Relaxed structures: amorphous Ge22Sb5Te49Se24

A learned potential made each cell by melting and quenching, and DFT then relaxed it at 0 K.

A cell of the glass, with its volume free (Ge22Sb4Se24Te49), relaxed in r2SCAN+rVV10:
99
Lattice="14.9332 0 0 0 14.9332 0 0 0 14.9332" pbc="T T T"
Se 1.011 13.667 0.002
Te 6.95 7.372 0.296
Te 9.949 3.348 0.381
Sb 9.77 6.568 0.404
Se 11.715 14.668 0.527
Te 0.451 5.581 0.807
Te 2.968 3.266 0.996
Te 6.59 3.342 1.285
Te 14.7 8.228 1.268
Se 13.484 11.23 1.711
Se 14.58 1.821 1.819
Se 9.791 11.585 1.798
Ge 1.283 0.061 1.934
Ge 8.122 13.308 1.908
Te 3.755 0.843 2.108
Te 4.336 6.949 2.139
Se 2.418 10.971 2.089
Ge 11.754 12.841 2.163
Te 6.008 11.913 2.315
Te 11.53 3.588 2.717
Te 8.726 0.609 3.113
Ge 5.888 5.071 3.183
Ge 0.422 11.626 3.2
Te 11.886 6.298 3.428
Te 7.263 9.662 3.416
Ge 2.47 3.886 3.491
Te 1.922 6.452 3.583
Te 8.143 6.123 3.884
Se 0.455 13.906 3.928
Te 0.274 2.572 4.192
Se 11.996 13.563 4.426
Te 5.193 8.81 5.026
Te 4.6 3.755 5.054
Se 0.094 10.28 5.08
Ge 9.836 14.368 5.149
Te 9.157 3.75 5.154
Se 3.653 12.289 5.317
Te 6.427 0.239 5.653
Te 13.203 5.531 5.78
Ge 2.433 14.402 5.856
Te 7.942 12.836 6.084
Te 11.137 9.64 6.262
Ge 1.908 11.191 6.452
Te 13.003 1.361 6.907
Te 10.151 1.344 6.956
Te 7.216 4.573 7.073
Te 9.518 7.623 7.206
Te 6.547 9.495 7.357
Te 2.778 9.049 7.639
Te 1.232 2.439 7.744
Te 0.824 13.175 7.697
Ge 11.458 5.989 7.756
Te 4.908 0.526 7.94
Te 0.179 8.308 8.229
Te 12.419 10.739 8.429
Te 14.65 4.897 8.683
Te 5.428 11.563 8.905
Ge 12.916 2.955 8.974
Sb 6.519 2.624 9.09
Te 11.14 13.08 9.104
Te 10.506 3.921 9.179
Se 4.656 4.409 9.474
Se 12.745 6.793 9.572
Se 8.793 9.859 10.046
Ge 1.036 1.682 10.214
Se 13.617 1.492 10.731
Ge 9.4 12.072 10.737
Te 7.464 13.879 10.749
Ge 0.533 8.9 10.786
Ge 6.513 10.116 10.838
Te 2.271 14.426 10.783
Se 5.417 7.99 10.987
Se 2.218 10.589 11.123
Ge 4.032 3.703 11.651
Se 1.707 7.077 11.798
Se 1.683 3.305 11.881
Te 10.112 0.907 11.963
Ge 3.399 8.73 12.043
Te 13.31 9.678 12.045
Te 5.576 1.731 12.291
Te 8.081 4.233 12.378
Te 9.609 6.522 12.524
Se 13.574 13.54 12.469
Se 10.197 11.788 12.991
Ge 6.543 13.144 13.104
Ge 11.343 13.835 13.118
Te 11.829 2.742 13.242
Sb 3.126 0.466 13.295
Se 4.136 5.379 13.36
Te 6.823 10.603 13.383
Te 13.441 5.596 13.532
Se 4.215 13.022 13.466
Ge 13.048 8.075 14.075
Ge 14.09 0.263 14.212
Ge 6.364 5.042 14.21
Se 3.671 9.128 14.386
Sb 1.395 10.271 14.731
Te 7.767 14.73 14.72
Se 10.966 8.918 14.814

A cell of the glass, with its volume free (Ge22Sb6Se24Te49), relaxed in r2SCAN+rVV10:
101
Lattice="15.0732 0 0 0 15.0732 0 0 0 15.0732" pbc="T T T"
Se 6.78 0.093 0.004
Te 1.371 10.272 0.125
Ge 1.524 2.816 0.247
Te 8.032 4.169 0.357
Te 14.591 8.355 0.447
Te 3.517 6.159 0.541
Ge 4.683 0.921 0.84
Sb 13.626 0.925 0.987
Ge 1.002 6.229 0.982
Se 8.652 8.278 1.058
Se 13.993 13.412 1.19
Te 2.768 14.269 1.245
Ge 12.107 11.998 1.699
Ge 8.403 6.135 2.043
Te 9.823 12.935 2.35
Te 9.059 1.66 2.462
Se 1.463 2.676 2.638
Te 1.404 11.274 2.819
Se 5.092 2.107 2.871
Se 10.569 5.58 2.868
Sb 4.214 7.673 2.967
Ge 1.059 4.992 3.163
Te 3.951 12.696 3.305
Te 6.601 5.754 3.812
Ge 6.946 1.022 3.874
Te 12.865 2.634 3.88
Te 13.055 10.837 3.934
Te 13.352 7.841 4.126
Te 1.818 8.811 4.135
Te 6.781 13.52 4.222
Te 10.71 15.069 4.163
Te 6.054 9.88 4.638
Ge 10.921 7.139 4.696
Se 9.339 8.872 4.66
Te 14.028 5.017 4.836
Te 2.916 5.815 4.826
Sb 8.943 3.702 4.971
Te 0.038 13.69 5.146
Sb 10.997 11.609 5.792
Se 11.236 2.431 5.898
Ge 7.373 7.836 5.906
Se 7.205 2.018 6.02
Te 3.437 1.059 6.193
Te 4.478 11.124 6.541
Te 12.628 13.945 6.603
Ge 1.209 0 7.009
Ge 6.165 13.171 7.004
Te 11.286 6.103 7.057
Te 1.062 4.018 7.338
Te 8.722 5.178 7.52
Te 0.128 7.6 7.746
Te 14.599 10.276 7.807
Te 11.861 10.014 7.937
Se 5.148 4.195 8.026
Se 8.182 12.037 7.982
Te 14.651 1.808 8.066
Ge 3.211 2.795 8.14
Se 4.007 8.016 8.121
Te 7.959 9.498 8.201
Te 9.611 2.409 8.653
Te 10.039 14.585 8.734
Te 2.034 13.32 8.822
Te 6.115 0.226 9.125
Ge 4.464 6.033 9.397
Ge 5.719 8.994 9.502
Ge 14.092 12.585 10.105
Ge 3.697 14.912 10.083
Se 2.735 1.993 10.336
Ge 15.071 7.264 10.353
Te 13.92 4.916 10.528
Te 9.924 6.819 10.484
Se 6.364 6.914 10.541
Te 11.3 2.783 10.843
Te 4.683 10.96 10.878
Ge 11.268 14.254 11.029
Se 13.515 14.966 10.995
Se 2.915 5.319 11.083
Se 11.683 11.861 11.134
Te 6.614 1.855 11.408
Se 13.401 8.656 11.372
Ge 12.238 6.598 11.593
Te 2.139 7.616 11.806
Se 7.823 13.197 11.89
Se 0.185 11.722 12.147
Sb 9.48 4.593 12.216
Se 8.136 9.417 12.533
Te 3.776 13.893 12.492
Ge 6.633 11.264 12.621
Ge 6.232 14.795 12.769
Sb 13.118 12.617 13.328
Te 10.108 14.734 13.406
Te 6.578 5.709 13.598
Te 11.4 5.751 13.916
Te 11.656 1.793 14.195
Te 3.872 2.687 14.184
Ge 7.122 8.166 14.328
Se 0.527 0.873 14.364
Se 0.111 4.557 14.572
Se 12.081 10.625 14.841
Te 4.772 9.175 14.935
Te 5.893 11.709 15.058

A cell of the glass, with its volume free (Ge22Sb4Se24Te49), relaxed in r2SCAN+rVV10:
99
Lattice="14.8776 0 0 0 14.8776 0 0 0 14.8776" pbc="T T T"
Ge 4.135 6.886 0.059
Te 5.709 13.996 0.292
Te 3.267 11.454 0.547
Ge 9.252 13.827 0.454
Se 8.402 2.457 0.559
Ge 14.806 5.904 0.551
Te 5.756 8.849 0.647
Se 0.252 14.438 0.8
Te 4.905 4.553 0.917
Te 3.955 1.232 0.973
Ge 10.384 3.722 0.955
Te 14.164 10.668 0.971
Te 11.702 13.472 1.1
Se 12.347 2.361 1.24
Te 8.03 7.22 1.474
Te 2.034 7.427 1.582
Te 12.703 7.135 1.942
Te 9.711 9.674 2.046
Te 7.902 0.093 2.415
Te 2.193 14.535 2.481
Te 9.877 5.223 3.053
Ge 3.148 11.314 3.314
Te 10.837 12.17 3.374
Te 5.176 5.38 3.544
Te 14.169 9.449 3.478
Ge 12.024 2.257 3.604
Sb 7.413 3.585 3.831
Te 7.459 12.546 3.823
Se 1.924 3.421 4.134
Te 0.752 11.926 4.202
Te 4.731 13.247 4.231
Se 12.91 4.327 4.446
Te 4.067 9.168 4.575
Te 13.852 0.605 4.78
Te 9.904 1.321 4.774
Te 10.298 9.212 4.775
Ge 14.752 3.092 5.32
Te 5.697 1.617 5.429
Te 0.965 7.07 5.569
Te 8.04 7.868 5.628
Ge 3.378 2.572 5.853
Te 7.483 3.997 6.631
Te 13.332 7.317 6.633
Te 3.709 10.76 6.808
Se 11.624 12.866 6.775
Te 2.314 0.409 6.861
Te 9.546 5.916 6.876
Ge 12.491 0.192 7.097
Se 3.741 4.434 7.321
Te 7.281 10.63 7.252
Te 10.662 2 7.446
Ge 1.506 5.273 7.373
Se 14.836 3.497 7.665
Se 1.707 10.023 8.21
Se 4.641 7.435 8.289
Te 6.414 13.011 8.408
Se 14.26 0.138 8.668
Ge 10.694 12.467 8.947
Ge 13.957 7.619 9.127
Ge 6.364 8.882 9.131
Te 9.858 9.957 9.199
Ge 3.109 0.925 9.278
Se 5.453 1.331 9.411
Te 8.712 14.273 9.404
Ge 2.822 8.367 9.545
Se 1.205 6.374 9.595
Te 8.208 7.112 9.897
Se 13.965 9.796 10.042
Se 12.105 6.696 10.274
Se 2.323 13.776 10.251
Se 11.126 1.67 10.411
Se 2.042 2.759 10.369
Ge 12.799 0.083 10.557
Sb 5.38 3.691 10.558
Ge 11.773 9.042 10.844
Se 12.106 12.698 10.856
Te 8.16 3.605 11.095
Te 5.469 10.273 11.157
Ge 3.292 8.906 11.964
Te 8.61 12.804 12.057
Te 7.484 7.805 12.495
Te 5.118 13.436 12.504
Ge 2.753 14.45 12.518
Se 13.971 0.325 12.628
Ge 2.712 2.061 12.56
Se 3.712 6.574 12.609
Te 13.662 2.876 12.818
Se 4.977 2.721 12.941
Se 0.137 11.586 12.875
Te 8.946 0.541 13.302
Se 14.38 7.298 13.348
Te 10.919 9.516 13.31
Sb 7.986 5.195 13.551
Te 10.822 5.176 13.729
Ge 1.467 13.074 14.131
Te 1.16 3.362 14.21
Sb 1.43 9.464 14.236
Ge 12.885 8.591 14.684
Te 7.951 11.652 14.689

A cell of the glass, with its volume free (Ge22Sb6Se24Te49), relaxed in r2SCAN+rVV10:
101
Lattice="15.126 0 0 0 15.126 0 0 0 15.126" pbc="T T T"
Se 11.851 3.484 0.245
Te 3.03 6.764 0.224
Se 10.07 0.005 0.505
Ge 4.769 1.115 0.595
Te 4.261 10.439 0.769
Se 0.193 3.8 0.867
Te 8.551 10.818 1.021
Te 6.125 14.06 1.012
Ge 12.019 1.291 1.072
Te 0.855 8.063 1.283
Sb 2.704 4.2 1.409
Te 9.538 6.48 1.812
Te 13.534 12.582 1.992
Te 12.496 8.862 2.099
Te 6.455 9.409 2.221
Sb 3.385 13.142 2.176
Sb 11 4.276 2.638
Ge 2.614 9.439 2.621
Se 4.458 1.856 2.851
Se 8.277 2.085 2.885
Te 6.541 5.849 3.022
Te 1.6 0.346 3.19
Te 11.653 11.109 3.538
Ge 14.351 14.518 3.546
Te 12.634 1.408 3.599
Se 13.278 5.262 3.556
Sb 6.454 0.411 3.748
Te 1.313 11.441 3.854
Te 1.997 4.824 4.059
Te 9.04 8.956 4.136
Ge 12.736 7.431 4.242
Se 4.91 12.546 4.214
Ge 7.438 3.797 4.344
Ge 4.268 6.027 4.442
Se 3.854 8.461 4.386
Te 8.073 13.04 5.387
Te 10.766 13.672 5.481
Te 14.759 8.466 5.553
Te 9.553 4.408 5.829
Ge 3.121 12.082 5.757
Te 5.676 2.559 5.884
Te 10.659 7.402 5.925
Te 14.191 13.193 5.876
Te 15.036 2.119 6.307
Te 8.049 10.471 6.331
Te 9.192 1.621 6.624
Te 4.525 6.05 7.074
Te 6.948 7.422 7.245
Te 3.015 14.27 7.247
Ge 0.494 14.89 7.22
Te 3.99 10.098 7.286
Ge 14.416 6.889 7.541
Se 11.838 10.569 7.469
Te 12.427 5.306 7.597
Se 1.243 5.644 8.008
Ge 7.227 2.886 8.134
Sb 11.545 13.121 8.182
Te 11.168 1.513 8.541
Te 5.675 11.717 8.66
Sb 15.113 3.497 8.787
Se 9.071 13.155 9.09
Se 2.43 2.597 9.193
Te 8.367 6.08 9.193
Te 6.079 0.716 9.264
Se 1.172 11.157 9.354
Se 14.643 14.894 9.432
Ge 12.196 9.89 9.675
Se 5.057 8.011 10.027
Te 14.291 8.222 9.972
Ge 14.898 12.739 10.433
Te 9.7 2.798 10.572
Te 12.95 5.991 10.972
Te 10.078 9.1 11.001
Se 12.769 11.775 10.992
Se 5.381 4.382 11.147
Ge 6.573 6.473 11.091
Ge 7.59 1.273 11.26
Ge 2.567 10.568 11.297
Te 4.707 12.02 11.302
Ge 9.57 13.406 11.382
Ge 2.173 2.593 11.541
Te 2.929 8.005 11.476
Se 11.43 14.817 11.874
Te 3.688 0.609 12.206
Se 15 2.33 12.213
Ge 9.801 11.201 12.508
Se 7.734 14.4 12.545
Se 0.547 13.374 12.586
Ge 6.684 3.097 12.691
Se 2.575 4.579 12.855
Te 8.808 4.548 13.306
Te 7.574 7.023 13.426
Te 1.105 11.037 13.41
Te 13.815 6.199 13.586
Te 7.448 10.711 13.59
Ge 0.354 4.195 13.653
Ge 11.618 14.123 14.146
Te 11.482 11.522 14.488
Te 2.454 0.551 14.704
Se 13.601 0.143 14.806
Se 5.954 3.016 14.957

A cell of the glass, with its volume free (Ge22Sb4Se24Te49), relaxed in r2SCAN+rVV10:
99
Lattice="14.8922 0 0 0 14.8922 0 0 0 14.8922" pbc="T T T"
Te 3.179 6.142 0.128
Ge 3.661 12.545 0.058
Te 0.314 0.231 0.222
Sb 6.105 0.711 0.247
Te 10.752 4.413 0.595
Te 4.027 9.98 0.653
Te 8.098 7.875 0.828
Te 9.011 0.271 0.978
Te 6.277 3.997 1.019
Se 14.128 7.565 1.244
Te 14.727 3.564 1.454
Te 10.755 7.881 1.575
Te 11.572 10.61 1.581
Ge 6.435 10.687 2.068
Se 3.323 13.786 2.093
Ge 8.688 4.158 2.161
Te 2.464 2.73 2.51
Te 14.342 13.74 2.501
Te 2.063 9.91 2.571
Te 12.059 0.447 2.755
Ge 14.411 5.771 2.779
Se 6.787 8.408 2.919
Te 8.982 1.773 3.267
Te 9.293 11.751 3.296
Ge 3.277 11.964 3.636
Se 4.82 1.564 3.669
Se 9.09 5.725 3.978
Se 12.403 5.452 4.057
Se 5.267 5.519 4.156
Ge 12.269 10.154 4.219
Se 1.342 6.093 4.268
Se 5.42 11.22 4.305
Ge 11.097 13.461 4.269
Ge 1.546 3.759 4.733
Se 14.15 8.78 4.858
Ge 5.135 3.358 5.117
Se 13.016 12.306 5.084
Te 14.36 2.303 5.349
Te 7.677 13.252 5.327
Te 10.061 9.419 5.411
Ge 7.263 5.532 5.476
Se 2.035 12.662 5.494
Sb 2.706 0.396 5.711
Ge 12.975 6.905 5.831
Se 9.867 14.47 6
Se 7.152 3.282 6.338
Se 5.046 0.007 6.831
Te 3.12 3.535 6.781
Te 10.728 3.357 6.935
Te 1.715 9.565 6.995
Se 11.222 7.774 7.111
Te 6.973 7.338 7.315
Ge 13.319 3.606 7.375
Se 14.224 5.812 7.577
Te 3.989 11.021 7.784
Te 7.594 11.758 7.934
Se 1.64 0.014 8.153
Te 14.589 10.986 8.354
Se 7.892 0.928 8.802
Ge 3.92 0.169 8.89
Te 2.326 7.455 8.942
Ge 10.094 1.814 8.968
Ge 9.029 6.87 9.079
Se 11.269 14.691 9.38
Se 13.522 2.52 9.472
Ge 1.632 12.352 9.681
Te 4.596 9.103 9.753
Sb 8.902 13.57 9.837
Te 7.75 4.637 9.888
Se 4.347 2.296 9.961
Te 11.202 11.032 10.043
Te 1.159 2.683 10.177
Ge 0.202 9.288 10.837
Te 6.994 10.702 10.825
Te 4.653 13.524 10.842
Te 14.525 13.865 10.898
Te 3.881 5.698 11.029
Te 9.873 3.393 11.205
Te 12.092 5.163 11.174
Te 7.863 8.116 11.291
Te 2.442 10.511 11.844
Ge 12.64 12.354 11.806
Ge 4.955 1.011 11.911
Te 14.797 6.839 12.187
Ge 11.145 9.398 12.26
Te 7.43 1.19 12.709
Te 0.771 3.115 12.866
Ge 2.023 5.412 12.858
Te 13.625 10.26 13.061
Sb 5.259 7.055 13.199
Te 6.895 4.702 13.329
Te 11.029 6.719 13.384
Te 1.558 12.857 13.378
Te 13.019 0.982 13.656
Te 11.197 13.505 13.693
Se 3.74 1.549 13.828
Te 9.652 10.946 13.817
Se 5.8 13.063 14.094
Ge 13.531 5.845 14.435

A cell of the glass, with its volume free (Ge22Sb6Se24Te49), relaxed in r2SCAN+rVV10:
101
Lattice="15.0343 0 0 0 15.0343 0 0 0 15.0343" pbc="T T T"
Se 6.052 1.972 0.057
Te 9 8.017 0.055
Te 7.796 5.659 0.792
Te 0.519 6.729 1.095
Te 4.433 8.744 1.296
Se 3.771 4.808 1.583
Ge 6.549 10.345 1.578
Ge 1.778 1.202 1.832
Ge 5.518 6.444 1.885
Te 0.882 13.849 1.922
Ge 5.017 2.815 2.02
Se 11.969 7.881 2.127
Se 5.725 12.536 2.119
Te 9.528 13.223 2.342
Ge 8.707 9.244 2.376
Te 10.766 10.801 2.808
Te 0.307 3.005 3.027
Se 10.917 4.459 3.023
Ge 14.193 7.925 2.985
Se 3.811 1.106 3.096
Se 7.013 3.32 3.232
Te 12.957 1.597 3.282
Te 14.806 10.395 3.606
Ge 7.372 12.944 3.798
Ge 10.915 6.691 3.918
Te 13.645 14.021 3.902
Se 8.697 7.567 4.11
Se 5.645 6.932 4.228
Te 2.317 7.031 4.268
Te 3.332 11.428 4.311
Sb 9.913 3.045 4.966
Ge 6.375 4.795 5.029
Se 6.615 14.861 4.977
Te 14.508 6.465 5.121
Ge 1.753 9.534 5.09
Te 10.867 14.358 5.138
Se 7.481 10.986 5.163
Se 11.955 6.905 5.966
Ge 5.256 11.444 6.065
Te 4.285 3.776 6.234
Te 12.472 3.097 6.363
Te 8.638 5.146 6.356
Te 3.059 6.131 6.907
Ge 5.979 13.643 6.977
Te 0.686 1.861 7.07
Ge 11.673 0.581 7.218
Sb 14.277 11.23 7.346
Se 1.111 9.398 7.382
Te 6.514 7.732 7.72
Te 8.992 8.805 7.88
Te 4.748 9.82 8.033
Se 1.282 12.828 7.962
Te 8.282 12.901 8.015
Te 4.39 0.177 8.222
Te 9.756 1.578 8.736
Se 12.96 14.219 8.718
Ge 0.228 14.844 8.655
Ge 11.537 3.504 8.89
Te 14.703 6.047 9.025
Ge 0.266 3.535 9.096
Te 6.588 3.919 9.588
Te 10.684 5.895 9.71
Te 13.542 9.841 9.699
Te 3.124 6.78 10.143
Te 11.208 11.3 10.09
Se 2.313 2.932 10.163
Se 13.382 2.59 10.258
Te 8.059 14.287 10.401
Te 9.32 9.393 10.598
Te 2.443 11.065 10.744
Ge 3.817 14.123 10.744
Te 6.074 12.371 10.834
Ge 5.383 5.714 11.021
Te 0.884 0.205 11.224
Sb 13.113 5.42 11.542
Ge 2.436 4.786 11.705
Se 6.966 7.303 11.728
Se 4.843 1.156 11.789
Te 0.064 12.637 11.819
Te 8.032 3.273 11.869
Sb 9.173 5.846 12.23
Se 11.363 14.015 12.485
Te 12.627 7.902 12.942
Se 4.422 4.706 12.978
Te 3.293 10.038 13.107
Sb 11.932 1.511 13.151
Te 0.412 4.73 13.28
Ge 5.906 12.839 13.446
Sb 0.375 7.987 13.568
Te 9.367 12.068 13.58
Ge 13.351 13.495 13.73
Ge 4.16 0.915 14.021
Te 6.955 10.468 13.981
Te 7.917 14.408 14.068
Te 11.478 4.831 14.279
Te 3.542 13.423 14.335
Te 0.588 10.732 14.528
Se 2.182 2.083 14.661
Te 9.933 2.51 14.822
Se 13.637 0.514 14.882
Se 13.121 11.509 14.984
